Relaxed structures: amorphous Si69Zr24B7 oxynitride with 50% N

A learned potential made each cell by melting and quenching, and DFT then relaxed it at 0 K.

A cell of the glass, with its volume free (B3N31O30Si27Zr9), relaxed in r2SCAN+rVV10:
100
Lattice="10.6181 0 0 0 10.6181 0 0 0 10.6181" pbc="T T T"
N 7.76 0.478 0.093
O 8.611 4.268 0.247
Si 7.41 7.099 0.341
N 5.978 6.066 0.373
Si 1.885 7.119 0.544
N 6.716 8.615 0.602
O 2.071 0.915 0.709
Si 0.922 2.159 0.675
O 1.197 8.515 0.904
O 1.161 5.734 1.005
N 5.821 2.155 1.136
N 3.449 7.249 1.218
Zr 3.916 2.958 1.331
Si 7.612 9.865 1.326
O 10.295 1.446 1.369
N 8.545 6.575 1.521
O 1.664 3.251 1.691
Si 4.812 6.211 1.705
O 4.132 9.658 1.677
Si 8.61 4.886 1.764
Zr 0.316 10.127 1.79
N 9.085 9.182 1.857
Si 0.963 4.676 2.187
O 10.028 4.425 2.439
N 4.077 4.81 2.35
Si 5.794 1.352 2.634
Si 3.688 8.389 2.57
Si 9.305 7.659 2.651
N 6.785 10.531 2.651
O 7.456 4.486 2.862
O 4.193 1.765 2.955
N 5.169 7.385 2.975
O 0.199 7.276 3.115
O 1.826 4.985 3.535
B 3.262 5.219 3.505
N 10.541 0.111 3.686
N 6.646 2.092 3.903
N 2.722 8.692 3.92
Zr 8.665 0.962 4.134
O 8.46 7.551 4.073
Si 7.361 3.576 4.225
Zr 6.256 9.146 4.338
B 4.808 6.877 4.353
N 3.615 6.074 4.558
N 8.894 3.108 4.804
Zr 1.449 6.924 4.857
N 4.773 10.512 5.012
Si 3.223 9.768 5.21
N 7.825 9.99 5.21
Si 0.434 10.251 5.206
N 5.558 7.487 5.365
O 1.964 0.195 5.457
O 6.27 3.926 5.506
N 10.183 5.638 5.513
Si 8.896 6.78 5.482
N 0.322 8.598 5.64
Zr 5.39 1.743 5.693
O 7.571 5.885 5.681
Si 9.626 4.085 5.98
N 9.84 0.606 6.181
O 3.36 8.934 6.617
Si 8.204 0.018 6.696
N 7.142 1.381 6.75
Si 6.87 4.919 6.742
O 0.089 3.186 6.949
O 2.059 6.573 6.944
N 8.956 7.777 6.886
B 10.279 8.37 6.901
Zr 4.499 7.389 7.065
O 4.431 2.704 7.231
Si 10.429 1.632 7.41
N 8.234 4.021 7.428
N 5.801 5.518 7.825
O 6.248 8.365 7.792
Si 7.594 2.455 7.976
O 0.988 0.742 8.075
Si 7.817 8.212 8.127
N 0.452 8.479 8.15
N 8.346 9.88 8.246
Si 1.144 6.873 8.262
N 9.126 1.816 8.625
O 0.011 5.731 8.573
Si 4.624 2.986 8.818
Si 0.965 9.911 8.881
N 6.324 2.491 9.122
Zr 9.734 4.139 9.234
O 4.45 7.165 9.199
Si 5.278 5.752 9.401
O 8.032 7.184 9.425
O 2.515 9.926 9.448
Si 8.9 0.285 9.493
O 2.041 6.925 9.583
O 4.384 4.421 9.684
N 3.479 2.262 9.841
N 4.956 0.113 10.002
O 0.578 3.022 9.986
O 10.384 10.324 10.007
Si 3.302 0.63 10.084
Si 6.237 1.286 10.375
Zr 4.825 8.77 10.525

A cell of the glass, with its volume free (B3N31O32Si27Zr10), relaxed in r2SCAN+rVV10:
103
Lattice="10.9153 0 0 0 10.9153 0 0 0 10.9153" pbc="T T T"
N 8.924 1.929 0.043
O 4.439 6.55 0.003
N 5.754 10.836 0.101
N 3.83 9.223 0.212
O 0.462 8.361 0.296
Si 10.025 3.324 0.479
B 5.314 9.424 0.501
N 3.693 1.753 0.597
Zr 7.011 3.228 0.6
O 2.267 3.984 0.943
N 6.154 8.445 0.914
N 9.683 10.329 0.956
N 8.818 4.277 1.123
Si 4.991 0.87 1.307
Si 9.765 1.032 1.343
N 0.072 2.228 1.413
Zr 2.934 5.955 1.37
O 1.799 0.001 1.593
Si 3.015 9.817 1.59
O 1.03 6.341 1.805
Zr 2.064 1.965 1.94
Si 0.702 7.944 1.924
N 6.093 1.936 2.026
O 8.095 6.742 1.955
Si 7.045 7.953 2.143
N 6.418 4.51 2.216
Si 7.999 5.157 2.313
O 4.263 10.685 2.334
N 2.371 8.413 2.411
Si 9.492 9.746 2.579
O 7.913 9.21 2.938
N 9.384 0.583 3.049
Si 5.638 3.231 3.042
O 4.009 5.994 2.999
N 10.518 8.551 2.987
O 3.926 3.197 3.05
O 6.24 7.513 3.559
N 1.451 3.554 3.765
O 8.566 4.801 3.771
O 2.727 1.315 4.232
B 9.274 1.29 4.211
B 0.609 4.445 4.245
Si 4.878 6.745 4.153
Si 2.48 8.38 4.151
Si 2.934 2.981 4.353
O 4.031 8.096 4.523
O 5.877 3.131 4.655
O 1.939 9.788 4.755
N 10.789 5.384 4.897
O 1.758 7.136 4.877
Zr 7.34 8.876 5.012
Si 9.031 5.385 5.193
N 9.12 1.855 5.378
N 5.339 5.678 5.39
Si 2.627 0.164 5.465
N 8.312 6.916 5.552
Si 5.082 4.013 5.815
N 3.458 3.444 5.855
N 6.616 10.632 5.898
Si 0.837 6.382 5.958
O 3.999 10.439 6.063
N 8.986 9.397 6.249
O 5.88 8.225 6.356
N 8.553 4.48 6.536
O 0.14 3.361 6.627
Si 9.453 3.025 6.695
Si 9.22 7.805 6.736
Si 5.356 9.801 6.712
Zr 8.325 0.294 6.836
N 1.773 0.843 6.759
N 10.8 7.362 6.947
Zr 6.677 6.026 6.96
Zr 1.906 2.902 7.198
O 1.646 5.575 7.16
N 5.778 3.993 7.348
N 9.359 1.935 7.979
O 8.2 7.361 8.05
Zr 1.474 10.289 8.297
N 5.149 9.801 8.421
N 2.23 8.396 8.544
O 5.376 6.591 8.607
Zr 0.9 6.779 8.735
N 7.518 0.308 8.84
Si 5.764 3.278 8.831
O 4.97 1.719 9.037
N 2.49 3.022 9.235
Si 5.949 0.047 9.349
Si 8.422 1.663 9.306
O 10.652 10.018 9.273
O 2.654 0.366 9.446
O 7.287 2.879 9.356
Zr 4.052 8.22 9.381
O 10.019 6.318 9.559
Si 8.575 7.003 9.639
Si 3.413 1.73 9.873
O 2.064 5.67 10.031
Si 5.648 5.837 10.068
O 0.109 3.892 10.242
N 5.436 4.181 10.216
O 7.294 6.15 10.19
Si 1.734 4.097 10.307
O 8.797 8.418 10.377
Si 10.14 9.297 10.637

A cell of the glass, with its volume free (B2N30O30Si27Zr9), relaxed in r2SCAN+rVV10:
98
Lattice="10.4591 0 0 0 10.4591 0 0 0 10.4591" pbc="T T T"
Si 7.202 8.375 0.22
O 4.188 10.26 0.215
O 5.217 2.238 0.375
N 5.934 7.226 0.381
N 0.638 7.816 0.422
N 1.994 2.431 0.536
O 3.267 7.898 0.487
Si 9.614 1.399 0.896
Zr 1.807 4.627 0.866
O 8.04 1.057 1.033
N 10.14 5.354 0.954
Si 9.731 7.066 1.073
Si 4.763 0.913 1.172
O 10.369 0.058 1.417
Si 1.959 7.84 1.451
Si 8.948 4.23 1.72
O 7.63 9.039 1.668
O 7.265 4.464 1.842
Zr 4.584 7.025 1.862
N 9.747 2.751 1.971
Si 7.421 0.096 2.179
Si 2.353 2.15 2.165
O 5.877 0.454 2.251
N 2.39 6.352 2.311
O 3.723 1.318 2.411
O 1.962 9.204 2.451
O 9.275 7.14 2.64
Si 0.756 10.276 2.769
N 2.168 3.751 2.868
N 4.706 5.15 2.897
O 4.593 8.625 2.85
Si 6.3 4.771 3.239
N 1.316 1.327 3.253
O 9.352 4.772 3.387
Si 3.066 5.155 3.394
O 8.01 0.452 3.646
O 7.069 6.158 3.686
Zr 0.235 3.009 3.792
O 10.399 9.728 4.022
Si 8.701 6.31 4.078
O 6.325 3.439 4.185
Zr 3.808 9.826 4.224
O 1.425 7.683 4.667
N 2.925 5.383 5.125
O 5.567 9.789 5.052
Si 7.906 0.924 5.183
O 8.962 2.298 5.192
B 5.703 2.677 5.174
N 9.236 7.659 5.206
Si 0.198 8.628 5.184
N 3.851 8.013 5.476
O 6.516 1.675 5.696
N 4.369 2.89 5.715
O 0.21 4.018 5.691
N 8.244 5.189 5.741
Si 2.54 7.029 5.677
N 3.027 0.413 6.037
Si 9.049 3.766 6.089
Si 4.086 4.526 6.138
Si 5.311 8.516 6.096
O 5.531 5.262 6.311
N 6.76 7.629 6.25
Si 8.256 8.467 6.376
N 8.068 10.176 6.362
Si 6.977 5.955 6.659
N 0.586 9.407 6.683
Si 3.597 1.743 6.984
N 1.676 6.796 7.164
Si 1.879 10.432 7.23
Zr 1.254 4.837 7.322
O 4.996 9.304 7.5
O 9.155 3.305 7.638
N 3.239 4.437 7.619
Zr 6.559 0.234 7.901
N 1.914 1.653 7.948
O 8.976 8.1 7.909
N 4.793 1.538 8.144
N 7.488 6.092 8.29
Zr 0.725 8.11 8.409
O 4.433 6.757 8.544
O 2.309 9.397 8.523
O 10 6.085 8.659
B 8.593 6.947 8.736
N 7.172 1.941 8.901
Si 4.103 5.212 8.876
Si 8.652 2.621 9.064
Si 5.592 2.532 9.25
N 5.475 4.234 9.171
N 0.912 4.04 9.29
Si 1.221 2.281 9.443
Zr 4.552 8.665 9.428
N 6.633 9.404 9.49
N 10.006 1.699 9.703
Si 9.954 4.861 9.756
N 8.546 4.001 10.132
Zr 6.812 5.429 10.074
O 3.327 5.236 10.312
N 8.496 7.267 10.289

A cell of the glass, with its volume free (B3N31O30Si27Zr9), relaxed in r2SCAN+rVV10:
100
Lattice="10.7813 0 0 0 10.7813 0 0 0 10.7813" pbc="T T T"
N 0.405 10.125 0.046
Zr 1.604 6.641 0.414
N 10.463 5.75 0.536
N 5.906 1.813 0.616
Si 6.273 3.499 0.702
Si 9.009 6.622 0.659
N 6.984 10.386 0.725
Zr 6.394 8.161 0.869
N 9.425 8.277 0.942
O 0.431 3.258 1.226
N 4.631 9.291 1.231
Si 3.472 3.852 1.438
N 2.364 0.176 1.597
Zr 4.62 0.546 1.638
N 5.072 4.487 1.569
N 7.673 6.349 1.594
Si 1.175 9.782 1.638
O 7.547 3.681 1.715
N 1.957 8.216 1.689
O 2.336 5.093 1.76
Si 3.614 8.348 2.234
Si 7.424 10.761 2.323
N 3.313 2.503 2.401
O 8.64 1.056 2.47
N 4.943 7.181 2.51
Si 7.866 5.001 2.634
Si 9.384 8.746 2.612
N 10.592 10.007 2.743
Si 2.195 1.336 2.763
Si 5.154 5.527 2.978
N 7.78 9.215 2.996
O 6.003 0.253 3.194
Zr 0.694 4.108 3.176
Si 9.993 0.737 3.34
N 9.424 4.803 3.299
N 0.556 1.827 3.46
O 9.889 7.528 3.496
N 3.706 9.053 3.757
N 6.637 5.401 3.867
Zr 5.778 8.945 3.877
O 4.003 5.009 4.049
N 2.636 0.666 4.33
Si 9.749 6.139 4.32
N 0.537 5.702 4.739
O 9.359 0.769 4.86
N 1.981 3.372 4.898
Si 1.513 1.752 5.003
Si 3.639 3.745 5.007
Si 3.29 10.057 5.004
O 4.688 2.462 5.083
Si 6.92 6.13 5.414
O 8.52 6.423 5.378
O 6.255 7.829 5.582
O 4.926 9.962 5.701
O 2.344 9.421 6.151
N 0.772 0.935 6.322
Si 1.098 5.934 6.266
Si 9.844 1.117 6.356
O 2.574 6.468 6.638
N 3.979 4.037 6.735
Si 4.7 2.387 6.773
N 6.111 5.593 6.792
Si 5.549 8.867 6.816
O 3.379 1.264 6.902
O 9.765 2.669 6.881
O 6.338 2.308 7.142
O 0.29 7.123 7.139
B 4.838 5.134 7.223
O 0.704 4.671 7.328
O 8.966 0.253 7.367
Si 1.934 0.995 7.579
O 6.825 9.52 7.576
O 8.569 5.483 7.721
Zr 2.156 8.228 7.682
N 4.326 8.276 7.769
Si 10.78 3.308 7.969
O 1.432 2.441 8.321
Si 7.869 10.465 8.414
O 4.573 2.401 8.642
N 4.492 5.527 8.599
Zr 10.101 6.008 8.684
N 1.87 10.487 8.671
Si 6.253 2.378 8.817
Zr 3.102 3.979 8.863
Zr 6.89 5.635 8.859
Si 4.459 7.193 9.079
N 7.036 0.906 9.314
O 8.833 9.524 9.346
N 10.057 3.809 9.374
O 0.243 7.856 9.589
O 2.91 7.379 9.682
N 6.654 3.769 9.779
B 1.232 10.445 9.816
O 1.525 4.922 9.9
O 8.51 6.674 9.866
N 5.906 7.327 9.908
Si 10.009 8.97 10.297
B 6.711 0.767 10.726
O 3.405 3.394 10.673
Si 0.147 4.185 10.748

A cell of the glass, with its volume free (B3N31O32Si27Zr10), relaxed in r2SCAN+rVV10:
103
Lattice="10.9067 0 0 0 10.9067 0 0 0 10.9067" pbc="T T T"
O 3.318 1.008 0.214
Si 7.331 10.488 0.407
Si 10.742 4.378 0.488
Zr 4.069 8.255 0.513
Si 10.859 9.199 0.612
N 1.46 10.006 0.562
Si 4.781 1.644 0.673
N 1.392 5.207 0.699
Si 1.666 6.899 0.791
O 8.699 0.256 1.006
N 5.974 0.479 0.967
O 7.407 8.918 0.98
O 7.428 5.715 1.057
O 0.236 7.658 1.096
Si 5.783 6.103 1.24
N 2.74 7.539 2.016
B 9.422 0.05 2.133
O 1.968 3.12 2.098
N 5.52 7.563 2.148
O 3.97 9.817 2.094
O 10.373 9.926 2.091
N 10.413 4.488 2.187
N 5.054 5.029 2.33
N 4.571 2.203 2.386
N 7.385 3.266 2.373
Si 1.25 4.598 2.355
Si 7.036 8.308 2.507
Zr 2.043 9.732 2.654
Si 5.734 3.55 2.772
Zr 5.302 0.097 2.977
Zr 8.591 5.102 3.004
O 2.345 0.744 3.056
Si 2.915 2.257 3.064
N 9.081 0.779 3.33
N 7.993 7.204 3.4
N 6.863 9.807 3.392
Si 8.223 2.284 3.531
N 2.094 5.373 3.539
Zr 4.009 6.506 3.551
Si 7.942 10.783 4.335
N 8.931 3.552 4.43
O 5.764 3.672 4.41
N 7.036 1.386 4.595
N 2.947 2.923 4.663
N 2.508 9.353 4.798
O 4.311 0.519 4.882
Si 2.505 4.613 4.987
O 3.787 5.54 5.342
O 5.643 7.537 5.4
Si 6.374 2.673 5.517
Zr 7.805 7.678 5.472
N 8.464 9.74 5.507
O 0.432 7.544 5.65
O 8.529 5.793 5.721
Si 3.652 1.87 5.777
Si 1.255 8.958 5.841
O 0.187 10.195 5.902
Si 3.445 10.341 5.859
Si 8.688 4.194 5.961
O 1.303 4.619 6.049
O 5.043 2.421 6.441
O 7.323 3.487 6.554
N 2.74 0.792 6.708
Si 9.656 10.005 6.681
Si 5.3 8.035 6.958
N 4.269 9.43 6.982
O 9.833 3.895 7.065
Si 0.207 7.51 7.329
Si 0.422 4.517 7.39
O 6.857 8.206 7.439
N 9.654 8.399 7.446
N 1.636 8.542 7.539
N 9.346 0.373 7.756
O 0.211 6.041 7.966
B 2.654 1.281 8.096
O 6.674 1.508 8.234
N 4.267 7.344 8.188
Si 3.206 8.687 8.207
O 5.477 5.027 8.257
N 0.988 3.398 8.448
N 3.516 2.31 8.527
Zr 5.46 3.071 8.602
Si 7.982 0.711 8.743
Zr 10.722 1.806 8.904
N 1.626 0.757 9.07
Zr 8.335 8.523 9.074
Si 4.499 5.957 9.156
O 3.206 5.002 9.421
O 7.853 6.705 9.571
O 3.431 9.664 9.615
N 7.392 10.292 9.643
N 8.808 1.833 9.804
B 8.082 2.926 9.931
N 7.292 3.97 9.868
Zr 2.41 3.334 9.99
O 9.909 9.13 10.259
Si 2.376 10.803 10.315
Si 8.006 5.377 10.415
O 2.442 7.46 10.389
O 9.608 5.098 10.533
O 4.888 2.956 10.669
N 5.076 6.52 10.685
O 0.295 2.913 10.817

A cell of the glass, with its volume free (B2N30O30Si27Zr9), relaxed in r2SCAN+rVV10:
98
Lattice="10.718 0 0 0 10.718 0 0 0 10.718" pbc="T T T"
Si 10.299 1.182 0.04
O 7.744 9.934 0.042
O 3.221 1.925 0.061
Si 1.15 6.439 0.065
N 1.542 8.095 0.166
Si 7.375 0.784 0.444
Si 8.859 5.592 0.712
Si 0.876 9.484 0.961
N 8.866 1.431 1.1
N 0.722 1.85 1.138
O 5.002 8.888 1.138
O 6.036 1.065 1.273
N 2.372 10.302 1.302
Si 2.351 1.277 1.354
N 9.596 4.255 1.396
O 1.338 5.546 1.401
Zr 5.23 2.947 1.601
O 8.434 6.858 1.626
Si 8.701 2.975 2.067
Zr 0.841 3.774 2.111
O 7.148 3.217 2.227
N 10.479 9.305 2.211
N 2.927 2.325 2.63
O 5.04 4.64 2.712
Si 5.093 8.662 2.73
Zr 9.798 0.476 2.926
Si 7.685 7.001 3.036
N 5.995 7.278 3.058
O 8.023 10.528 3.169
N 9.756 2.581 3.431
O 3.616 8.745 3.505
Si 5.75 5.664 3.725
Si 10.283 8.466 3.655
N 5.455 10.089 3.683
O 0.798 7.397 3.836
O 1.133 4.534 3.983
N 7.476 5.545 3.984
B 4.037 10.006 4.016
N 8.842 7.671 4.121
Si 2.966 1.95 4.332
Si 6.88 10.69 4.307
N 3.187 0.268 4.557
Si 0.86 6.009 4.636
O 10.455 9.83 4.641
O 6.93 1.533 4.812
O 4.797 5.628 5.081
Si 8.568 6.254 5.137
O 4.01 2.912 5.198
N 1.489 2.039 5.305
Zr 10.22 3.445 5.274
N 10.143 5.59 5.436
O 7.448 9.741 5.543
Zr 1.448 10.469 5.589
O 2.062 6.163 5.749
Si 3.733 6.254 6.119
Si 7.463 2.184 6.242
N 8.247 3.681 6.231
O 4.084 7.789 6.4
O 7.78 6.333 6.558
N 8.727 1.113 6.722
N 2.159 9.19 6.852
Si 8.077 10.221 6.934
Zr 4.558 3.391 7.01
Si 1.57 2.17 7.053
O 0.616 3.514 7.175
N 6.118 2.01 7.287
B 3.203 8.375 7.335
N 0.737 0.72 7.447
Si 8.007 4.909 7.427
N 3.623 5.292 7.512
Zr 0.914 5.552 7.725
N 3.046 2.245 7.938
Si 9.874 0.865 7.993
O 6.563 4.673 8.249
N 0.128 7.418 8.188
N 9.374 9.875 8.152
N 6.885 10.057 8.166
N 9.4 5.231 8.334
Si 6.278 0.91 8.559
N 3.197 7.944 8.706
Zr 0.963 9.269 8.656
Si 9.492 6.795 8.931
Si 3.559 6.224 9.024
O 4.874 0.66 9.297
Si 3.365 1.228 9.287
O 9.919 1.846 9.3
O 8.227 7.759 9.288
Si 8.057 9.375 9.267
O 2.631 10.499 9.325
N 1.949 5.642 9.52
O 7.274 1.509 9.697
Si 6.085 5.045 9.861
N 4.914 6.206 9.958
N 0.031 10.305 10.418
O 5.511 3.641 10.511
O 7.558 5.287 10.55
O 10.107 6.397 10.553
Zr 3.5 9.028 10.597
